Relaxed structures from a DFT study of Pd on Rh's site in Rh (Fm-3m)

They can include metastable forms and reference structures, such as a clean host or a free molecule. Learned potentials proposed many of the starting structures, and made any amorphous part.

A periodic cell (PdRh215), relaxed in r2SCAN:
216
Lattice="0 11.4064 11.4064 11.4064 0 11.4064 11.4064 11.4064 0" pbc="T T T"
Pd 0 0 0
Rh 1.915 1.915 0
Rh 3.801 3.801 0
Rh 5.703 5.703 0
Rh 7.605 7.605 0
Rh 9.491 9.491 0
Rh 1.915 0 1.915
Rh 0 1.915 1.915
Rh 3.805 1.903 1.903
Rh 1.903 3.805 1.903
Rh 5.704 3.803 1.901
Rh 3.803 5.704 1.901
Rh 7.604 5.702 1.901
Rh 5.702 7.604 1.901
Rh 9.504 7.602 1.903
Rh 7.602 9.504 1.903
Rh 11.406 9.491 1.915
Rh 9.491 11.406 1.915
Rh 3.801 0 3.801
Rh 1.903 1.903 3.805
Rh 5.704 1.901 3.803
Rh 0 3.801 3.801
Rh 3.803 3.803 3.803
Rh 7.604 3.802 3.802
Rh 1.901 5.704 3.803
Rh 5.703 5.703 3.802
Rh 9.505 5.702 3.803
Rh 3.802 7.604 3.802
Rh 7.604 7.604 3.803
Rh 11.406 7.605 3.801
Rh 5.702 9.505 3.803
Rh 9.504 9.504 3.805
Rh 13.309 9.504 3.805
Rh 7.605 11.406 3.801
Rh 11.406 11.406 3.798
Rh 9.504 13.309 3.805
Rh 5.703 0 5.703
Rh 3.803 1.901 5.704
Rh 7.604 1.901 5.702
Rh 1.901 3.803 5.704
Rh 5.703 3.802 5.703
Rh 9.505 3.803 5.702
Rh 0 5.703 5.703
Rh 3.802 5.703 5.703
Rh 7.604 5.703 5.703
Rh 11.406 5.703 5.703
Rh 1.901 7.604 5.702
Rh 5.703 7.604 5.703
Rh 9.505 7.604 5.704
Rh 13.308 7.604 5.704
Rh 3.803 9.505 5.702
Rh 7.604 9.505 5.704
Rh 11.406 9.505 5.704
Rh 15.209 9.505 5.704
Rh 5.703 11.406 5.703
Rh 9.505 11.406 5.704
Rh 13.307 11.406 5.704
Rh 7.604 13.308 5.704
Rh 11.406 13.307 5.704
Rh 9.505 15.209 5.704
Rh 7.605 0 7.605
Rh 5.702 1.901 7.604
Rh 9.504 1.903 7.602
Rh 3.802 3.802 7.604
Rh 7.604 3.803 7.604
Rh 11.406 3.801 7.605
Rh 1.901 5.702 7.604
Rh 5.703 5.703 7.604
Rh 9.505 5.704 7.604
Rh 13.308 5.704 7.604
Rh 0 7.605 7.605
Rh 3.803 7.604 7.604
Rh 7.604 7.604 7.604
Rh 11.406 7.605 7.605
Rh 15.209 7.604 7.604
Rh 1.903 9.504 7.602
Rh 5.704 9.505 7.604
Rh 9.506 9.506 7.604
Rh 13.307 9.506 7.604
Rh 17.108 9.505 7.604
Rh 3.801 11.406 7.605
Rh 7.605 11.406 7.605
Rh 11.406 11.406 7.605
Rh 15.208 11.406 7.605
Rh 5.704 13.308 7.604
Rh 9.506 13.307 7.604
Rh 13.307 13.307 7.604
Rh 7.604 15.209 7.604
Rh 11.406 15.208 7.605
Rh 9.505 17.108 7.604
Rh 9.491 0 9.491
Rh 7.602 1.903 9.504
Rh 11.406 1.915 9.491
Rh 5.702 3.803 9.505
Rh 9.504 3.805 9.504
Rh 13.309 3.805 9.504
Rh 3.803 5.702 9.505
Rh 7.604 5.704 9.505
Rh 11.406 5.704 9.505
Rh 15.209 5.704 9.505
Rh 1.903 7.602 9.504
Rh 5.704 7.604 9.505
Rh 9.506 7.604 9.506
Rh 13.307 7.604 9.506
Rh 17.108 7.604 9.505
Rh 0 9.491 9.491
Rh 3.805 9.504 9.504
Rh 7.604 9.506 9.506
Rh 11.406 9.505 9.505
Rh 15.208 9.506 9.506
Rh 19.008 9.504 9.504
Rh 1.915 11.406 9.491
Rh 5.704 11.406 9.505
Rh 9.505 11.406 9.505
Rh 13.307 11.406 9.505
Rh 17.109 11.406 9.505
Rh 3.805 13.309 9.504
Rh 7.604 13.307 9.506
Rh 11.406 13.307 9.505
Rh 15.208 13.307 9.506
Rh 5.704 15.209 9.505
Rh 9.506 15.208 9.506
Rh 13.307 15.208 9.506
Rh 7.604 17.108 9.505
Rh 11.406 17.109 9.505
Rh 9.504 19.008 9.504
Rh 9.491 1.915 11.406
Rh 7.605 3.801 11.406
Rh 11.406 3.798 11.406
Rh 5.703 5.703 11.406
Rh 9.505 5.704 11.406
Rh 13.307 5.704 11.406
Rh 3.801 7.605 11.406
Rh 7.605 7.605 11.406
Rh 11.406 7.605 11.406
Rh 15.208 7.605 11.406
Rh 1.915 9.491 11.406
Rh 5.704 9.505 11.406
Rh 9.505 9.505 11.406
Rh 13.307 9.505 11.406
Rh 17.109 9.505 11.406
Rh 3.798 11.406 11.406
Rh 7.605 11.406 11.406
Rh 11.406 11.406 11.406
Rh 15.208 11.406 11.406
Rh 19.015 11.406 11.406
Rh 5.704 13.307 11.406
Rh 9.505 13.307 11.406
Rh 13.307 13.307 11.406
Rh 17.109 13.307 11.406
Rh 7.605 15.208 11.406
Rh 11.406 15.208 11.406
Rh 15.208 15.208 11.406
Rh 9.505 17.109 11.406
Rh 13.307 17.109 11.406
Rh 11.406 19.015 11.406
Rh 9.504 3.805 13.309
Rh 7.604 5.704 13.308
Rh 11.406 5.704 13.307
Rh 5.704 7.604 13.308
Rh 9.506 7.604 13.307
Rh 13.307 7.604 13.307
Rh 3.805 9.504 13.309
Rh 7.604 9.506 13.307
Rh 11.406 9.505 13.307
Rh 15.208 9.506 13.307
Rh 5.704 11.406 13.307
Rh 9.505 11.406 13.307
Rh 13.307 11.406 13.307
Rh 17.109 11.406 13.307
Rh 7.604 13.307 13.307
Rh 11.406 13.307 13.307
Rh 15.208 13.307 13.307
Rh 19.008 13.309 13.309
Rh 9.506 15.208 13.307
Rh 13.307 15.208 13.307
Rh 17.108 15.209 13.308
Rh 11.406 17.109 13.307
Rh 15.209 17.108 13.308
Rh 13.309 19.008 13.309
Rh 9.505 5.704 15.209
Rh 7.604 7.604 15.209
Rh 11.406 7.605 15.208
Rh 5.704 9.505 15.209
Rh 9.506 9.506 15.208
Rh 13.307 9.506 15.208
Rh 7.605 11.406 15.208
Rh 11.406 11.406 15.208
Rh 15.208 11.406 15.208
Rh 9.506 13.307 15.208
Rh 13.307 13.307 15.208
Rh 17.108 13.308 15.209
Rh 11.406 15.208 15.208
Rh 15.209 15.209 15.209
Rh 19.01 15.209 15.209
Rh 13.308 17.108 15.209
Rh 17.11 17.11 15.209
Rh 15.209 19.01 15.209
Rh 9.505 7.604 17.108
Rh 7.604 9.505 17.108
Rh 11.406 9.505 17.109
Rh 9.505 11.406 17.109
Rh 13.307 11.406 17.109
Rh 11.406 13.307 17.109
Rh 15.209 13.308 17.108
Rh 13.308 15.209 17.108
Rh 17.11 15.209 17.11
Rh 15.209 17.11 17.11
Rh 19.01 17.11 17.11
Rh 17.11 19.01 17.11
Rh 9.504 9.504 19.008
Rh 11.406 11.406 19.015
Rh 13.309 13.309 19.008
Rh 15.209 15.209 19.01
Rh 17.11 17.11 19.01
Rh 19.01 19.01 19.01
